Relaxed surfaces of ZrTe5 (Cmcm)

Miller indices refer to the conventional cell with roughly a = 4.0 Å, b = 15.3 Å, c = 13.8 Å. A slab's termination, or an adsorbate's site, needn't be the most stable one. Unless it was free, the lattice is the bulk crystal's, which may come from another functional.

A (010) slab (10 Te and 2 Zr atoms), relaxed in RPBE:
12
Lattice="4.031 0 0 0 13.7017 0 0 0 20.3659" pbc="T T F"
Te 0 8.89 7.414
Te 0 11.663 7.414
Te 2.016 3.425 8.968
Zr 2.016 10.276 9.13
Te 0 0.916 9.614
Te 0 5.935 9.614
Te 2.016 7.767 10.752
Te 2.016 12.786 10.752
Zr 0 3.425 11.236
Te 0 10.276 11.398
Te 2.016 2.039 12.952
Te 2.016 4.812 12.952

A (010) slab with O added as an adsorbate (1 O, 20 Te and 4 Zr atoms), relaxed in RPBE with the first 12 atoms held:
25
Lattice="8.0621 0 0 0 13.7017 0 0 0 20.3659" pbc="T T F"
Te 0 8.89 6.164
Te 4.031 8.89 6.164
Te 0 11.663 6.164
Te 4.031 11.663 6.164
Te 2.016 3.425 7.718
Te 6.047 3.425 7.718
Zr 2.016 10.276 7.88
Zr 6.047 10.276 7.88
Te 0 0.916 8.364
Te 4.031 0.916 8.364
Te 0 5.935 8.364
Te 4.031 5.935 8.364
Te 2.006 7.729 9.48
Te 6.043 7.742 9.47
Te 2.017 12.82 9.486
Te 6.047 12.812 9.483
Zr 4.081 3.443 9.97
Zr 8.043 3.343 10.067
Te 4.029 10.29 10.142
Te 8.06 10.301 10.143
O 0.48 2.084 11.434
Te 2.182 4.898 11.683
Te 6.096 4.92 11.686
Te 2.47 2.159 12.134
Te 5.525 2.291 12.33

A (010) slab with O added as an adsorbate (1 O, 20 Te and 4 Zr atoms), relaxed in RPBE with the first 12 atoms held:
25
Lattice="8.0621 0 0 0 13.7017 0 0 0 20.3659" pbc="T T F"
Te 0 8.89 6.164
Te 4.031 8.89 6.164
Te 0 11.663 6.164
Te 4.031 11.663 6.164
Te 2.016 3.425 7.718
Te 6.047 3.425 7.718
Zr 2.016 10.276 7.88
Zr 6.047 10.276 7.88
Te 0 0.916 8.364
Te 4.031 0.916 8.364
Te 0 5.935 8.364
Te 4.031 5.935 8.364
Te 2.061 7.736 9.488
Te 6.089 7.739 9.5
Te 5.972 12.858 9.485
Te 1.925 12.836 9.668
Zr 4.036 3.419 9.991
Zr 8.06 3.426 9.988
Te 4.018 10.295 10.14
Te 8.042 10.127 10.221
O 0.462 11.985 10.911
Te 2.019 2.007 11.667
Te 6.055 2.016 11.68
Te 2.009 4.799 11.699
Te 6.041 4.797 11.704

A (010) slab with O added as an adsorbate (1 O, 20 Te and 4 Zr atoms), relaxed in RPBE with the first 12 atoms held:
25
Lattice="8.0621 0 0 0 13.7017 0 0 0 20.3659" pbc="T T F"
Te 0 8.89 6.164
Te 4.031 8.89 6.164
Te 0 11.663 6.164
Te 4.031 11.663 6.164
Te 2.016 3.425 7.718
Te 6.047 3.425 7.718
Zr 2.016 10.276 7.88
Zr 6.047 10.276 7.88
Te 0 0.916 8.364
Te 4.031 0.916 8.364
Te 0 5.935 8.364
Te 4.031 5.935 8.364
Te 2.03 7.745 9.449
Te 2.028 12.808 9.447
Te 6.049 7.737 9.476
Te 6.048 12.814 9.478
Zr 0.021 3.424 10.017
Zr 3.941 3.429 10.082
Te 4.031 10.272 10.144
Te 8.052 10.274 10.142
Te 1.961 1.757 11.547
Te 1.95 5.095 11.556
Te 6.045 2.044 11.721
Te 6.046 4.812 11.719
O 3.07 3.431 12.206

A (010) slab (20 Te and 4 Zr atoms), relaxed in RPBE with the first 12 atoms held:
24
Lattice="8.0621 0 0 0 13.7017 0 0 0 20.3659" pbc="T T F"
Te 0 8.89 6.164
Te 4.031 8.89 6.164
Te 0 11.663 6.164
Te 4.031 11.663 6.164
Te 2.016 3.425 7.718
Te 6.047 3.425 7.718
Zr 2.016 10.276 7.88
Zr 6.047 10.276 7.88
Te 0 0.916 8.364
Te 4.031 0.916 8.364
Te 0 5.935 8.364
Te 4.031 5.935 8.364
Te 2.014 7.741 9.474
Te 6.044 7.74 9.475
Te 2.016 12.812 9.475
Te 6.05 12.812 9.474
Zr 0.001 3.425 9.979
Zr 4.031 3.425 9.979
Te 0 10.277 10.141
Te 4.031 10.279 10.141
Te 2.015 2.036 11.691
Te 6.047 2.042 11.695
Te 2.017 4.808 11.699
Te 6.049 4.814 11.694

A (010) slab with CO added as an adsorbate (1 C, 1 O, 20 Te and 4 Zr atoms), relaxed in RPBE with the first 12 atoms held:
26
Lattice="8.0621 0 0 0 13.7017 0 0 0 20.3659" pbc="T T F"
Te 0 8.89 6.164
Te 4.031 8.89 6.164
Te 0 11.663 6.164
Te 4.031 11.663 6.164
Te 2.016 3.425 7.718
Te 6.047 3.425 7.718
Zr 2.016 10.276 7.88
Zr 6.047 10.276 7.88
Te 0 0.916 8.364
Te 4.031 0.916 8.364
Te 0 5.935 8.364
Te 4.031 5.935 8.364
Te 2.016 7.74 9.474
Te 6.046 7.74 9.474
Te 2.016 12.812 9.474
Te 6.046 12.812 9.474
Zr 0 3.425 9.98
Zr 4.031 3.425 9.98
Te 0 10.276 10.141
Te 4.031 10.276 10.142
Te 2.016 2.039 11.696
Te 6.047 2.04 11.696
Te 2.016 4.811 11.696
Te 6.046 4.812 11.695
O 0.93 12.257 14.551
C 1.26 11.184 14.754

A (010) slab with C added as an adsorbate (1 C, 20 Te and 4 Zr atoms), relaxed in RPBE with the first 12 atoms held:
25
Lattice="8.0621 0 0 0 13.7017 0 0 0 20.3659" pbc="T T F"
Te 0 8.89 6.164
Te 4.031 8.89 6.164
Te 0 11.663 6.164
Te 4.031 11.663 6.164
Te 2.016 3.425 7.718
Te 6.047 3.425 7.718
Zr 2.016 10.276 7.88
Zr 6.047 10.276 7.88
Te 0 0.916 8.364
Te 4.031 0.916 8.364
Te 0 5.935 8.364
Te 4.031 5.935 8.364
Te 6.046 7.734 9.481
Te 2.014 7.757 9.459
Te 2.006 12.801 9.459
Te 6.042 12.816 9.483
Zr 0.124 3.443 10.023
Zr 3.944 3.401 10.08
Te -0.001 10.278 10.143
Te 4.034 10.279 10.143
C 1.877 2.718 11.219
Te 6.058 4.813 11.713
Te 2.004 4.905 11.686
Te 6.183 2.055 11.777
Te 2.895 1.402 12.419

A (010) slab with C added as an adsorbate (1 C, 20 Te and 4 Zr atoms), relaxed in RPBE with the first 12 atoms held:
25
Lattice="8.0621 0 0 0 13.7017 0 0 0 20.3659" pbc="T T F"
Te 0 8.89 6.164
Te 4.031 8.89 6.164
Te 0 11.663 6.164
Te 4.031 11.663 6.164
Te 2.016 3.425 7.718
Te 6.047 3.425 7.718
Zr 2.016 10.276 7.88
Zr 6.047 10.276 7.88
Te 0 0.916 8.364
Te 4.031 0.916 8.364
Te 0 5.935 8.364
Te 4.031 5.935 8.364
Te 6.047 7.678 9.514
Te 2.012 7.766 9.482
Te 2.004 12.829 9.501
Te 6.069 12.805 9.636
Zr 4.041 3.422 9.989
Zr 8.055 3.426 9.988
C 6.085 10.646 10.026
Te 3.997 10.009 10.441
Te 0.095 10.014 10.46
Te 2.014 2.013 11.663
Te 6.047 2.044 11.707
Te 2.019 4.79 11.707
Te 6.049 4.839 11.681

A (010) slab with C added as an adsorbate (1 C, 20 Te and 4 Zr atoms), relaxed in RPBE with the first 12 atoms held:
25
Lattice="8.0621 0 0 0 13.7017 0 0 0 20.3659" pbc="T T F"
Te 0 8.89 6.164
Te 4.031 8.89 6.164
Te 0 11.663 6.164
Te 4.031 11.663 6.164
Te 2.016 3.425 7.718
Te 6.047 3.425 7.718
Zr 2.016 10.276 7.88
Zr 6.047 10.276 7.88
Te 0 0.916 8.364
Te 4.031 0.916 8.364
Te 0 5.935 8.364
Te 4.031 5.935 8.364
Te 1.985 7.747 9.492
Te 6.025 7.733 9.476
Te 2.042 12.801 9.479
Te 6.093 12.813 9.482
Zr 4.015 3.464 9.945
Zr 8.031 3.365 10.041
Te 0 10.287 10.145
Te 4.029 10.285 10.145
C 7.082 1.966 11.441
Te 5.918 5.022 11.609
Te 2.082 4.54 11.829
Te 0.905 1.639 12.205
Te 5.33 2.439 12.538

A (010) slab with N added as an adsorbate (1 N, 20 Te and 4 Zr atoms), relaxed in RPBE with the first 12 atoms held:
25
Lattice="8.0621 0 0 0 13.7017 0 0 0 20.3659" pbc="T T F"
Te 0 8.89 6.164
Te 4.031 8.89 6.164
Te 0 11.663 6.164
Te 4.031 11.663 6.164
Te 2.016 3.425 7.718
Te 6.047 3.425 7.718
Zr 2.016 10.276 7.88
Zr 6.047 10.276 7.88
Te 0 0.916 8.364
Te 4.031 0.916 8.364
Te 0 5.935 8.364
Te 4.031 5.935 8.364
Te 6.044 7.742 9.488
Te 1.999 7.78 9.453
Te 2.001 12.772 9.453
Te 6.044 12.806 9.489
Zr 3.986 3.426 10.073
Te 0.003 10.275 10.141
Te 4.037 10.276 10.134
Zr 0.15 3.427 10.178
Te 2.093 1.784 11.68
Te 2.099 5.074 11.679
Te 6.034 2.05 11.761
Te 6.034 4.803 11.762
N 0.888 3.431 12.228

A (010) slab with N added as an adsorbate (1 N, 20 Te and 4 Zr atoms), relaxed in RPBE with the first 12 atoms held:
25
Lattice="8.0621 0 0 0 13.7017 0 0 0 20.3659" pbc="T T F"
Te 0 8.89 6.164
Te 4.031 8.89 6.164
Te 0 11.663 6.164
Te 4.031 11.663 6.164
Te 2.016 3.425 7.718
Te 6.047 3.425 7.718
Zr 2.016 10.276 7.88
Zr 6.047 10.276 7.88
Te 0 0.916 8.364
Te 4.031 0.916 8.364
Te 0 5.935 8.364
Te 4.031 5.935 8.364
N 2.421 9.039 9.434
Te 6.08 7.76 9.536
Te 1.986 12.807 9.477
Te 6.012 12.722 9.575
Zr 0.01 3.398 9.993
Zr 4.025 3.396 9.984
Te 2.053 7.248 10.126
Te 4.09 10.405 10.152
Te 7.892 10.489 10.211
Te 2.016 1.802 11.545
Te 6.051 2.044 11.712
Te 6.048 4.826 11.656
Te 2.037 4.541 11.964

A (010) slab with N added as an adsorbate (1 N, 20 Te and 4 Zr atoms), relaxed in RPBE with the first 12 atoms held:
25
Lattice="8.0621 0 0 0 13.7017 0 0 0 20.3659" pbc="T T F"
Te 0 8.89 6.164
Te 4.031 8.89 6.164
Te 0 11.663 6.164
Te 4.031 11.663 6.164
Te 2.016 3.425 7.718
Te 6.047 3.425 7.718
Zr 2.016 10.276 7.88
Zr 6.047 10.276 7.88
Te 0 0.916 8.364
Te 4.031 0.916 8.364
Te 0 5.935 8.364
Te 4.031 5.935 8.364
Te 2.038 7.758 9.505
Te 6.024 7.758 9.506
Te 1.843 12.795 9.646
Te 6.22 12.795 9.646
Zr 0 3.432 9.996
Zr 4.031 3.411 9.99
Te 4.03 10.226 10.144
Te 0 10.107 10.228
N 8.06 12.166 10.713
Te 2.015 2.006 11.666
Te 6.047 2.005 11.665
Te 2.019 4.794 11.707
Te 6.045 4.793 11.708

A (010) slab with N added as an adsorbate (1 N, 20 Te and 4 Zr atoms), relaxed in RPBE with the first 12 atoms held:
25
Lattice="8.0621 0 0 0 13.7017 0 0 0 20.3659" pbc="T T F"
Te 0 8.89 6.164
Te 4.031 8.89 6.164
Te 0 11.663 6.164
Te 4.031 11.663 6.164
Te 2.016 3.425 7.718
Te 6.047 3.425 7.718
Zr 2.016 10.276 7.88
Zr 6.047 10.276 7.88
Te 0 0.916 8.364
Te 4.031 0.916 8.364
Te 0 5.935 8.364
Te 4.031 5.935 8.364
Te 6.048 7.739 9.481
Te 2.017 7.773 9.485
Te 2.016 12.83 9.493
Te 6.043 12.788 9.498
Zr 0.066 3.379 10.049
Zr 3.966 3.378 10.048
Te 4.05 10.208 10.128
Te 8.042 10.208 10.128
N 2.022 13.323 11.358
Te 2.016 1.734 11.686
Te 6.048 2.011 11.722
Te 2.016 4.827 11.657
Te 6.046 4.767 11.702

A (010) slab with N added as an adsorbate (1 N, 20 Te and 4 Zr atoms), relaxed in RPBE with the first 12 atoms held:
25
Lattice="8.0621 0 0 0 13.7017 0 0 0 20.3659" pbc="T T F"
Te 0 8.89 6.164
Te 4.031 8.89 6.164
Te 0 11.663 6.164
Te 4.031 11.663 6.164
Te 2.016 3.425 7.718
Te 6.047 3.425 7.718
Zr 2.016 10.276 7.88
Zr 6.047 10.276 7.88
Te 0 0.916 8.364
Te 4.031 0.916 8.364
Te 0 5.935 8.364
Te 4.031 5.935 8.364
Te 6.011 7.707 9.523
Te 2.008 7.754 9.502
N 7.213 10.728 9.483
Te 6.115 12.721 9.498
Te 2.105 12.803 9.493
Zr 4.021 3.425 9.993
Zr 8.051 3.422 9.985
Te 4.022 10.289 10.188
Te 0.694 10.266 10.697
Te 6.041 4.856 11.643
Te 1.999 2.031 11.688
Te 6.03 2.066 11.719
Te 2.006 4.811 11.694

A (010) slab with H added as an adsorbate (1 H, 20 Te and 4 Zr atoms), relaxed in RPBE with the first 12 atoms held:
25
Lattice="8.0621 0 0 0 13.7017 0 0 0 20.3659" pbc="T T F"
Te 0 8.89 6.164
Te 4.031 8.89 6.164
Te 0 11.663 6.164
Te 4.031 11.663 6.164
Te 2.016 3.425 7.718
Te 6.047 3.425 7.718
Zr 2.016 10.276 7.88
Zr 6.047 10.276 7.88
Te 0 0.916 8.364
Te 4.031 0.916 8.364
Te 0 5.935 8.364
Te 4.031 5.935 8.364
Te 5.943 7.725 9.496
Te 2.076 12.829 9.483
Te 6.131 12.8 9.515
Te 1.904 7.714 9.615
Zr 4.03 3.43 9.977
Zr 8.056 3.422 9.977
Te 4.017 10.3 10.139
Te 7.987 10.496 10.169
H 0.484 8.439 10.515
Te 1.999 2.039 11.685
Te 6.029 2.045 11.694
Te 2.027 4.823 11.679
Te 6.057 4.823 11.681

A (010) slab with H added as an adsorbate (1 H, 20 Te and 4 Zr atoms), relaxed in RPBE with the first 12 atoms held:
25
Lattice="8.0621 0 0 0 13.7017 0 0 0 20.3659" pbc="T T F"
Te 0 8.89 6.164
Te 4.031 8.89 6.164
Te 0 11.663 6.164
Te 4.031 11.663 6.164
Te 2.016 3.425 7.718
Te 6.047 3.425 7.718
Zr 2.016 10.276 7.88
Zr 6.047 10.276 7.88
Te 0 0.916 8.364
Te 4.031 0.916 8.364
Te 0 5.935 8.364
Te 4.031 5.935 8.364
H 1.106 13.621 9.409
Te 1.973 7.721 9.475
Te 6.004 7.744 9.517
Te 6.126 12.827 9.492
Te 2.592 12.55 9.853
Zr 4.034 3.425 9.976
Zr 8.053 3.421 9.973
Te 0.029 10.309 10.133
Te 4.131 9.968 10.185
Te 2.012 2.028 11.682
Te 6.035 2.027 11.679
Te 2.017 4.808 11.679
Te 6.055 4.806 11.692

A (010) slab with H added as an adsorbate (1 H, 20 Te and 4 Zr atoms, net moment 0.5 μB), relaxed in RPBE with the first 12 atoms held:
25
Lattice="8.0621 0 0 0 13.7017 0 0 0 20.3659" pbc="T T F"
Te 0 8.89 6.164
Te 4.031 8.89 6.164
Te 0 11.663 6.164
Te 4.031 11.663 6.164
Te 2.016 3.425 7.718
Te 6.047 3.425 7.718
Zr 2.016 10.276 7.88
Zr 6.047 10.276 7.88
Te 0 0.916 8.364
Te 4.031 0.916 8.364
Te 0 5.935 8.364
Te 4.031 5.935 8.364
Te 2.015 7.778 9.421
Te 6.046 7.741 9.485
Te 2.015 12.799 9.451
Te 6.046 12.814 9.481
Zr 0.053 3.411 10.051
Zr 3.978 3.411 10.051
Te 4.031 10.277 10.147
Te 8.061 10.278 10.147
Te 2.016 1.819 11.533
Te 6.047 2.023 11.711
Te 6.048 4.783 11.742
Te 2.016 5.148 11.681
H 2.009 4.314 13.149

A (010) slab with H added as an adsorbate (1 H, 20 Te and 4 Zr atoms), relaxed in RPBE with the first 12 atoms held:
25
Lattice="8.0621 0 0 0 13.7017 0 0 0 20.3659" pbc="T T F"
Te 0 8.89 6.164
Te 4.031 8.89 6.164
Te 0 11.663 6.164
Te 4.031 11.663 6.164
Te 2.016 3.425 7.718
Te 6.047 3.425 7.718
Zr 2.016 10.276 7.88
Zr 6.047 10.276 7.88
Te 0 0.916 8.364
Te 4.031 0.916 8.364
Te 0 5.935 8.364
Te 4.031 5.935 8.364
Te 2.015 7.732 9.477
Te 6.05 7.731 9.48
Te 2.012 12.807 9.472
Te 6.046 12.806 9.473
Zr 4.032 3.423 9.941
Zr -0.001 3.387 10.002
Te 0 10.289 10.145
Te 4.031 10.286 10.146
H 8.054 2.251 11.615
Te 2.034 4.814 11.719
Te 6.027 4.819 11.72
Te 2.182 2.047 11.787
Te 5.874 2.052 11.794

A (010) slab with H added as an adsorbate (1 H, 20 Te and 4 Zr atoms), relaxed in RPBE with the first 12 atoms held:
25
Lattice="8.0621 0 0 0 13.7017 0 0 0 20.3659" pbc="T T F"
Te 0 8.89 6.164
Te 4.031 8.89 6.164
Te 0 11.663 6.164
Te 4.031 11.663 6.164
Te 2.016 3.425 7.718
Te 6.047 3.425 7.718
Zr 2.016 10.276 7.88
Zr 6.047 10.276 7.88
Te 0 0.916 8.364
Te 4.031 0.916 8.364
Te 0 5.935 8.364
Te 4.031 5.935 8.364
Te 1.962 7.747 9.509
Te 5.943 7.789 9.54
Te 6.078 12.796 9.523
Te 2.198 12.706 9.605
Zr 4.043 3.436 9.949
H 0.683 1.502 10.026
Zr 8.004 3.459 9.964
Te 0.01 10.281 10.142
Te 4.057 10.224 10.151
Te 2.034 2.049 11.734
Te 6.018 2.094 11.747
Te 1.991 4.825 11.651
Te 6.033 4.873 11.668
